Relaxed structures from a DFT study of these cases:
- the reaction Sn(hfac)2* + F* + Hhfac(g) → Sn(hfac)3* + HF(g) at a top Sn atom (originally bonded to 6 F) on SnF4(001)
- the reaction Sn(hfac)3* + F* → Sn vacancy + SnF(hfac)3(g) at a top Sn atom (originally bonded to 6 F) on SnF4(001)
- the reaction Sn* + 4 F* → Sn vacancy + SnF4(g) at a top Sn atom (originally bonded to 6 F) on SnF4(001)
- the reaction Sn* + 4 F* + 3 Hhfac(g) → Sn vacancy + SnF(hfac)3(g) + 3 HF(g) at a top Sn atom (originally bonded to 6 F) on SnF4(001)
- the etch reaction SnF4(s) + 3 Hhfac(g) → SnF(hfac)3(g) + 3 HF(g) of bulk SnF4 (I4/mmm)
- a top Sn atom (originally bonded to 6 F) carrying 2 hfac (the surface has 2 F fewer) on SnF4(001)
- a top Sn atom (originally bonded to 6 F) carrying 3 hfac (the surface has 3 F fewer) on SnF4(001)

They can include metastable forms and reference structures, such as a clean host or a free molecule. Learned potentials proposed many of the starting structures, and made any amorphous part.

A slab (C15F135H3O6Sn30), relaxed in r2SCAN+rVV10 with the first 40 atoms held:
189
Lattice="12.8433 0 0 0.0001 12.8432 0 0 0 30" pbc="T T F"
F 6.421 -0.001 6
F 2.568 1.284 6
F 11.558 2.568 6
F 7.705 3.852 6
F 3.853 5.136 6
F 0 6.421 6
F 8.99 7.705 6
F 5.137 8.99 6
F 1.284 10.274 6
F 10.274 11.558 6
Sn 6.421 -0.001 7.871
F 4.495 0.642 7.851
F 10.916 0.641 7.852
Sn 2.568 1.284 7.872
F 0.641 1.926 7.852
F 7.064 1.926 7.851
Sn 11.558 2.568 7.872
F 3.21 3.21 7.852
F 9.632 3.211 7.852
Sn 7.705 3.852 7.872
F 5.779 4.495 7.852
F 12.201 4.494 7.852
Sn 3.852 5.137 7.872
F 1.926 5.779 7.852
F 8.348 5.779 7.852
Sn -0.001 6.421 7.871
F 4.495 7.063 7.851
F 10.916 7.063 7.852
Sn 8.99 7.705 7.872
F 0.642 8.347 7.852
F 7.063 8.348 7.852
Sn 5.137 8.989 7.872
F 3.21 9.632 7.852
F 9.633 9.632 7.852
Sn 1.284 10.274 7.872
F 5.779 10.916 7.852
F 12.201 10.916 7.852
Sn 10.274 11.558 7.872
F 1.927 12.2 7.852
F 8.348 12.2 7.852
F 2.57 1.276 9.762
F 8.985 1.258 9.775
F 5.114 2.541 9.822
F 11.567 2.563 9.761
F 1.297 3.846 9.822
F 7.703 3.851 9.763
F 3.847 5.138 9.761
F 10.294 5.149 9.762
F 0.008 6.422 9.761
F 6.4 6.455 9.789
F 2.586 7.708 9.829
F 8.986 7.716 9.759
F 5.134 8.998 9.763
F 11.56 8.986 9.811
F 1.292 10.275 9.761
F 10.265 11.554 9.763
F 0.003 12.842 9.809
F 6.42 12.839 9.759
F 7.678 10.286 9.868
F 3.877 11.567 9.894
F 9.669 3.202 11.605
F 5.748 4.508 11.623
F 8.374 5.843 11.611
F 10.906 0.626 11.681
Sn 8.993 1.287 11.664
F 0.646 1.923 11.706
F 7.048 1.865 11.673
Sn 5.136 2.573 11.712
F 3.203 3.175 11.728
Sn 1.286 3.849 11.712
F 12.205 4.513 11.683
Sn 10.277 5.139 11.652
F 1.941 5.772 11.708
Sn 6.423 6.421 11.678
F 10.924 7.058 11.701
Sn 2.568 7.706 11.718
F 0.635 8.343 11.702
F 7.036 8.352 11.746
Sn 11.557 8.991 11.702
F 3.208 9.631 11.743
F 9.621 9.594 11.687
F 12.212 10.909 11.685
F 1.924 12.213 11.73
Sn 0 12.841 11.699
F 4.538 0.638 11.806
F 4.5 7.069 11.759
Sn 7.706 10.271 11.758
F 5.802 10.975 11.82
Sn 3.85 11.56 11.784
F 8.303 12.222 11.76
F 7.761 3.904 13.294
F 11.537 2.575 13.546
F 10.233 5.11 13.546
F 10.268 11.499 13.532
F 12.801 0.006 13.586
F 8.966 1.36 13.558
F 5.282 2.623 13.599
F 1.247 3.877 13.6
F 3.871 5.009 13.627
F 6.495 6.322 13.564
F 2.503 7.697 13.604
F 11.525 8.973 13.594
F 7.778 10.254 13.645
F 2.587 1.325 13.74
F 12.818 6.409 13.669
F 8.982 7.667 13.71
F 5.137 9.062 13.733
F 1.197 10.282 13.671
F 3.806 11.568 13.666
Sn 7.725 3.766 15.172
F 4.489 7.034 15.281
Sn 11.6 2.522 15.43
Sn 10.139 11.556 15.424
F 10.937 0.598 15.477
F 0.662 1.947 15.517
F 9.652 3.246 15.48
Sn 3.9 5.146 15.513
Sn 2.669 1.256 15.643
F 5.915 4.544 15.589
F 12.183 4.463 15.574
F 8.376 5.608 15.618
F 1.944 5.774 15.588
Sn 0.007 6.4 15.554
F 10.891 7.006 15.596
Sn 8.956 7.65 15.593
F 0.576 8.353 15.61
Sn 5.1 9.008 15.638
F 3.11 9.647 15.641
Sn 1.205 10.303 15.56
F 12.049 10.903 15.571
F 1.784 12.23 15.627
F 7.13 2.063 15.702
F 3.227 3.252 15.671
F 7.021 8.145 15.652
F 9.639 9.595 15.737
F 8.4 12.194 15.752
F 4.449 0.645 15.878
F 5.894 10.687 16.039
F 11.464 2.459 17.313
F 4.004 5.234 17.386
F 12.831 6.364 17.43
F 4.811 8.421 17.412
F 1.057 10.334 17.436
F 2.291 1.379 17.506
F 8.01 3.72 17.507
F 8.986 7.546 17.468
F 10.433 11.727 17.46
O 8.759 1.14 18.203
F 5.986 3.272 18.191
C 7.524 1.438 18.253
F 4.445 11.298 18.266
C 6.447 0.583 18.364
H 5.436 0.96 18.376
C 7.244 2.942 18.4
O 7.811 11.501 18.593
C 6.686 12.074 18.581
C 5.504 11.21 19.059
F 5.864 9.948 19.214
F 0.267 3.614 19.325
Sn 9.667 12.362 19.26
H 1.044 1.257 19.623
F 7.625 3.349 19.598
F 10.982 3.924 19.606
F 2.157 11.837 19.649
C 0.046 0.851 19.68
O 10.574 1.344 19.84
C 11.789 1.692 19.768
O 9.604 10.28 19.823
O 11.583 11.718 19.872
C 12.694 12.338 19.867
C 12.028 3.199 19.98
F 7.758 7.799 20.124
F 0.831 10.186 20.129
F 9.927 7.731 20.188
C 1.051 11.478 20.297
F 5.143 11.685 20.281
C 8.864 9.787 20.703
C 8.85 8.245 20.755
O 8.659 12.71 21.021
F 12.232 3.408 21.296
C 8.045 10.471 21.618
F 1.256 11.698 21.615
C 8.006 11.842 21.708
F 8.791 7.824 22.03
F 6.421 0.659 22.238
H 7.435 9.892 22.294
C 7.134 12.512 22.778
F 6.295 11.649 23.354
F 7.922 0.189 23.729

A slab (C15F135H3O6Sn30), relaxed in r2SCAN+rVV10 with the first 40 atoms held:
189
Lattice="12.8433 0 0 0.0001 12.8432 0 0 0 30" pbc="T T F"
F 6.421 -0.001 6
F 2.568 1.284 6
F 11.558 2.568 6
F 7.705 3.852 6
F 3.853 5.136 6
F 0 6.421 6
F 8.99 7.705 6
F 5.137 8.99 6
F 1.284 10.274 6
F 10.274 11.558 6
Sn 6.421 -0.001 7.871
F 4.495 0.642 7.851
F 10.916 0.641 7.852
Sn 2.568 1.284 7.872
F 0.641 1.926 7.852
F 7.064 1.926 7.851
Sn 11.558 2.568 7.872
F 3.21 3.21 7.852
F 9.632 3.211 7.852
Sn 7.705 3.852 7.872
F 5.779 4.495 7.852
F 12.201 4.494 7.852
Sn 3.852 5.137 7.872
F 1.926 5.779 7.852
F 8.348 5.779 7.852
Sn -0.001 6.421 7.871
F 4.495 7.063 7.851
F 10.916 7.063 7.852
Sn 8.99 7.705 7.872
F 0.642 8.347 7.852
F 7.063 8.348 7.852
Sn 5.137 8.989 7.872
F 3.21 9.632 7.852
F 9.633 9.632 7.852
Sn 1.284 10.274 7.872
F 5.779 10.916 7.852
F 12.201 10.916 7.852
Sn 10.274 11.558 7.872
F 1.927 12.2 7.852
F 8.348 12.2 7.852
F 11.561 8.957 9.744
F 0.037 0.015 9.758
F 6.411 0.003 9.758
F 2.581 1.275 9.761
F 8.969 1.329 9.789
F 11.563 2.578 9.76
F 1.286 3.834 9.825
F 7.692 3.866 9.762
F 3.855 5.138 9.762
F 10.259 5.126 9.827
F 0 6.412 9.761
F 2.579 7.708 9.827
F 8.977 7.696 9.76
F 5.128 8.997 9.762
F 1.311 10.27 9.759
F 7.646 10.253 9.813
F 10.27 11.553 9.763
F 5.147 2.562 9.872
F 6.417 6.474 9.86
F 3.893 11.554 9.916
F 10.933 0.689 11.576
Sn 11.556 8.984 11.634
F 9.606 9.557 11.59
F 12.282 10.877 11.559
F 8.283 12.23 11.592
Sn 0 12.831 11.647
Sn 8.997 1.29 11.679
F 0.671 1.899 11.743
F 3.193 3.163 11.733
F 9.579 3.218 11.729
Sn 1.281 3.844 11.715
F 5.771 4.523 11.719
F 12.186 4.466 11.698
Sn 10.266 5.136 11.716
F 1.922 5.771 11.699
F 8.348 5.815 11.721
Sn 6.42 6.441 11.748
F 10.921 7.062 11.693
Sn 2.558 7.704 11.716
F 0.624 8.334 11.686
Sn 7.721 10.289 11.702
F 1.934 12.227 11.743
F 4.555 0.63 11.808
F 7.067 1.893 11.773
Sn 5.143 2.585 11.762
F 4.491 7.097 11.769
F 7.004 8.411 11.81
F 3.214 9.63 11.764
Sn 3.855 11.562 11.806
F 5.819 10.964 11.863
F 10.362 11.527 13.15
F 11.502 9.066 13.526
F 12.741 12.751 13.529
F 9.005 1.053 13.567
F 11.419 2.491 13.566
F 5.168 2.602 13.639
F 1.255 3.836 13.601
F 10.278 5.15 13.6
F 12.785 6.385 13.643
F 6.397 6.484 13.632
F 2.484 7.712 13.599
F 8.947 7.759 13.646
F 7.966 10.472 13.595
F 7.703 3.882 13.675
F 3.782 5.066 13.653
F 1.2 10.264 13.708
F 3.815 11.561 13.688
F 2.754 1.173 13.915
F 5.114 9.262 13.908
Sn 10.103 11.481 15.009
F 0.541 1.816 15.273
F 4.324 7.085 15.39
F 10.866 0.46 15.468
Sn 11.483 2.454 15.459
F 9.614 3.189 15.519
F 12.153 4.39 15.529
Sn 3.807 5.116 15.547
F 8.274 5.774 15.526
Sn 12.75 6.332 15.533
Sn 8.889 7.673 15.538
F 0.482 8.296 15.534
F 7.056 8.557 15.534
F 9.754 9.573 15.543
Sn 7.622 3.762 15.58
F 5.763 4.646 15.617
F 1.846 5.708 15.577
F 10.825 7.001 15.561
Sn 1.113 10.228 15.591
F 11.953 10.923 15.558
F 6.896 2.01 15.721
F 3.314 3.139 15.658
F 1.666 12.172 15.65
Sn 2.46 1.249 15.782
Sn 5.029 8.977 15.775
F 3.025 9.521 15.763
F 8.564 11.91 15.975
F 4.06 0.237 16.427
F 5.257 10.832 16.501
F 11.587 2.397 17.329
F 9.046 1.308 17.356
F 3.806 5.211 17.425
F 12.737 6.339 17.407
F 8.905 7.758 17.412
F 0.864 10.139 17.449
F 1.882 1.863 17.469
F 7.806 4.029 17.451
F 5.31 8.213 17.48
F 12.814 12.708 17.718
O 6.474 0.069 17.872
F 2.434 7.796 18.133
Sn 4.649 12.023 18.321
O 2.497 12.288 18.305
C 8.569 0.919 18.543
O 3.667 10.133 18.47
C 7.031 0.989 18.555
O 4.232 1.263 18.822
F 8.975 12.508 18.764
C 0.25 12.668 19.022
O 6.228 10.78 19.112
C 6.428 2.007 19.271
C 5.042 2.09 19.32
C 3.857 9.231 19.346
C 1.757 12.466 19.304
C 2.719 8.199 19.376
F 9.103 1.702 19.481
F 12.675 0.96 19.583
F 3.182 3.526 19.632
F 12.398 11.658 19.565
H 7.035 2.755 19.753
F 1.622 8.765 19.898
F 8.392 9.365 19.922
C 6.084 9.852 19.956
C 4.374 3.221 20.118
F 3.03 7.13 20.108
F 5.131 4.319 20.158
C 4.944 9.093 20.191
O 4.452 12.09 20.448
C 7.37 9.571 20.748
C 2.107 12.494 20.657
H 4.969 8.289 20.907
C 3.395 12.309 21.117
F 4.21 2.782 21.387
H 1.323 12.667 21.378
F 7.65 10.64 21.51
F 7.247 8.51 21.551
C 3.664 12.305 22.629
F 4.688 0.262 22.923
F 3.986 11.057 23.009
F 2.602 12.695 23.338

A slab (C15F135H3O6Sn30), relaxed in r2SCAN+rVV10 with the first 40 atoms held:
189
Lattice="12.8433 0 0 0.0001 12.8432 0 0 0 30" pbc="T T F"
F 6.421 -0.001 6
F 2.568 1.284 6
F 11.558 2.568 6
F 7.705 3.852 6
F 3.853 5.136 6
F 0 6.421 6
F 8.99 7.705 6
F 5.137 8.99 6
F 1.284 10.274 6
F 10.274 11.558 6
Sn 6.421 -0.001 7.871
F 4.495 0.642 7.851
F 10.916 0.641 7.852
Sn 2.568 1.284 7.872
F 0.641 1.926 7.852
F 7.064 1.926 7.851
Sn 11.558 2.568 7.872
F 3.21 3.21 7.852
F 9.632 3.211 7.852
Sn 7.705 3.852 7.872
F 5.779 4.495 7.852
F 12.201 4.494 7.852
Sn 3.852 5.137 7.872
F 1.926 5.779 7.852
F 8.348 5.779 7.852
Sn -0.001 6.421 7.871
F 4.495 7.063 7.851
F 10.916 7.063 7.852
Sn 8.99 7.705 7.872
F 0.642 8.347 7.852
F 7.063 8.348 7.852
Sn 5.137 8.989 7.872
F 3.21 9.632 7.852
F 9.633 9.632 7.852
Sn 1.284 10.274 7.872
F 5.779 10.916 7.852
F 12.201 10.916 7.852
Sn 10.274 11.558 7.872
F 1.927 12.2 7.852
F 8.348 12.2 7.852
F 0.003 -0.001 9.813
F 2.57 1.275 9.762
F 8.986 1.259 9.775
F 5.113 2.54 9.826
F 11.566 2.565 9.76
F 1.297 3.847 9.827
F 7.703 3.851 9.763
F 3.848 5.139 9.761
F 10.294 5.148 9.761
F 0.008 6.422 9.761
F 6.398 6.456 9.791
F 2.587 7.707 9.832
F 8.985 7.716 9.759
F 5.134 8.998 9.763
F 11.56 8.986 9.809
F 1.293 10.274 9.761
F 10.264 11.554 9.762
F 6.419 12.839 9.759
F 7.675 10.285 9.866
F 3.877 11.567 9.898
F 9.671 3.201 11.609
F 5.746 4.509 11.625
F 8.373 5.841 11.61
F 10.906 0.629 11.68
Sn 8.993 1.287 11.664
F 0.644 1.923 11.708
F 7.048 1.865 11.672
Sn 5.136 2.573 11.716
F 3.204 3.174 11.731
Sn 1.286 3.849 11.717
F 12.204 4.511 11.686
Sn 10.277 5.14 11.651
F 1.943 5.771 11.712
Sn 6.423 6.422 11.679
F 10.926 7.058 11.699
Sn 2.567 7.706 11.721
F 0.634 8.344 11.701
F 7.03 8.355 11.749
Sn 11.557 8.992 11.7
F 3.208 9.63 11.747
F 9.619 9.594 11.681
F 12.215 10.908 11.682
F 1.923 12.212 11.732
Sn -0.001 12.841 11.703
F 4.537 0.638 11.811
F 4.5 7.071 11.766
Sn 7.705 10.272 11.756
F 5.801 10.975 11.824
Sn 3.849 11.56 11.788
F 8.302 12.222 11.756
F 7.758 3.899 13.294
F 10.233 5.112 13.544
F 10.276 11.506 13.516
F 12.799 0.001 13.591
F 8.965 1.357 13.559
F 5.286 2.622 13.602
F 11.548 2.562 13.561
F 1.246 3.877 13.604
F 3.872 4.999 13.633
F 6.497 6.321 13.566
F 2.499 7.699 13.607
F 11.522 8.976 13.592
F 7.782 10.258 13.642
F 2.571 1.329 13.738
F 12.823 6.41 13.667
F 8.981 7.671 13.692
F 1.191 10.28 13.678
F 3.799 11.567 13.67
F 5.131 9.076 13.755
Sn 7.731 3.774 15.173
F 4.489 7.029 15.271
Sn 11.604 2.517 15.446
Sn 10.121 11.561 15.406
F 10.93 0.593 15.501
F 0.665 1.935 15.543
F 9.66 3.253 15.463
Sn 3.9 5.143 15.52
Sn 2.678 1.253 15.64
F 5.918 4.544 15.598
F 12.191 4.46 15.575
F 8.374 5.622 15.596
F 1.947 5.783 15.593
Sn 0.007 6.399 15.553
F 10.891 7.004 15.578
Sn 8.957 7.655 15.576
F 7.028 8.173 15.644
F 0.559 8.358 15.616
Sn 1.193 10.304 15.566
F 12.035 10.916 15.583
F 1.802 12.22 15.623
F 7.139 2.086 15.745
F 3.21 3.256 15.682
Sn 5.089 8.999 15.659
F 3.09 9.619 15.673
F 9.636 9.597 15.714
F 8.377 12.202 15.702
F 4.476 0.681 15.831
F 5.822 10.698 16.089
F 11.453 2.463 17.327
F 4.006 5.233 17.392
F 12.825 6.366 17.428
F 8.999 7.546 17.45
F 4.842 8.365 17.424
F 1.033 10.352 17.442
F 2.324 1.343 17.51
F 8.099 3.784 17.502
F 10.33 11.686 17.457
F 4.24 11.639 18.148
O 8.736 1.157 18.242
C 7.527 1.547 18.307
F 6.116 3.479 18.348
C 6.391 0.774 18.402
H 5.411 1.225 18.44
C 7.362 3.067 18.466
O 7.602 11.585 18.537
C 6.525 12.241 18.552
C 5.263 11.464 18.977
F 5.513 10.177 19.131
Sn 9.524 12.287 19.248
F 0.51 3.176 19.3
C 0.027 0.425 19.627
H 1.061 0.728 19.562
F 7.862 3.457 19.624
C 11.865 1.379 19.74
F 11.292 3.69 19.75
O 10.62 1.163 19.817
F 7.296 7.946 19.759
O 9.253 10.22 19.798
F 1.983 11.308 19.887
O 11.362 11.452 19.895
C 12.533 11.946 19.86
C 12.275 2.84 20.008
F 0.51 9.717 20.015
F 4.892 11.958 20.189
F 9.372 7.651 20.32
C 0.777 10.971 20.342
C 8.245 8.267 20.642
C 8.429 9.799 20.642
O 8.532 12.722 20.998
F 12.587 2.947 21.316
C 7.654 10.557 21.535
C 7.758 11.924 21.643
F 0.809 11.05 21.691
F 7.853 7.836 21.852
F 6.325 0.892 22.102
H 6.954 10.042 22.174
C 6.904 12.676 22.672
F 5.952 11.902 23.196
F 7.688 0.269 23.667

A molecule (C15F19H3O6Sn), relaxed in r2SCAN+rVV10:
44
C15F19H3O6Sn
Sn -0.217 0.134 -0.173
F -1.098 0.626 -1.792
O -1.468 1.328 1.093
C -2.729 1.378 1.101
C -3.271 2.697 1.672
F -2.801 3.727 0.964
F -4.609 2.745 1.645
F -2.873 2.841 2.941
C -3.611 0.379 0.708
C -3.097 -0.869 0.383
C -4.048 -2.052 0.153
F -5.334 -1.694 0.249
F -3.812 -3.006 1.063
F -3.848 -2.573 -1.06
O -1.878 -1.186 0.293
H -4.674 0.539 0.755
O 0.187 -1.89 -0.85
C 0.909 -2.719 -0.257
C 1.131 -4.013 -1.061
F -0.035 -4.507 -1.475
F 1.756 -4.954 -0.342
F 1.884 -3.739 -2.133
C 1.526 -2.585 0.997
C 1.4 -1.46 1.782
C 2.096 -1.41 3.148
F 2.768 -2.534 3.416
F 1.192 -1.222 4.114
F 2.96 -0.39 3.177
O 0.753 -0.378 1.554
H 2.118 -3.404 1.37
O 0.582 2.125 0
C 1.227 2.773 -0.868
C 1.127 4.294 -0.674
F -0.153 4.675 -0.701
F 1.785 4.967 -1.627
F 1.644 4.636 0.511
C 2.014 2.257 -1.89
C 2.239 0.889 -1.928
C 3.269 0.304 -2.904
F 3.808 1.241 -3.694
F 4.259 -0.283 -2.219
F 2.694 -0.618 -3.68
O 1.709 0.015 -1.186
H 2.519 2.915 -2.577

A molecule (C15F19H3O6Sn), relaxed in r2SCAN+rVV10:
44
C15F19H3O6Sn
Sn 0.646 -0.698 -0.844
F 1.401 -1.919 -2.076
O -0.274 0.453 0.635
C -1.365 0.174 1.242
C -1.769 1.305 2.197
F -0.805 1.489 3.109
F -2.91 1.049 2.842
F -1.919 2.443 1.512
C -2.152 -0.954 1.156
C -1.862 -2.039 0.314
C -2.797 -3.265 0.338
F -3.845 -3.087 1.152
F -2.118 -4.335 0.76
F -3.257 -3.509 -0.89
O -0.909 -2.169 -0.482
H -3.034 -1.005 1.772
O 2.34 0.323 -0.021
C 2.713 0.366 1.186
C 3.558 1.609 1.501
F 2.822 2.71 1.301
F 3.987 1.62 2.768
F 4.622 1.663 0.697
C 2.455 -0.563 2.184
C 1.773 -1.732 1.863
C 1.574 -2.819 2.929
F 2.124 -2.489 4.103
F 2.105 -3.973 2.525
F 0.259 -3.007 3.126
O 1.272 -2.037 0.749
H 2.835 -0.408 3.179
O -1.167 -0.098 -1.871
C -1.466 0.978 -2.466
C -2.982 1.184 -2.587
F -3.493 1.366 -1.356
F -3.566 0.112 -3.123
F -3.295 2.252 -3.327
C -0.597 1.929 -2.97
C 0.775 1.731 -2.838
C 1.756 2.715 -3.497
F 2.562 2.064 -4.337
F 1.12 3.673 -4.184
F 2.506 3.302 -2.559
O 1.354 0.803 -2.22
H -0.975 2.792 -3.493
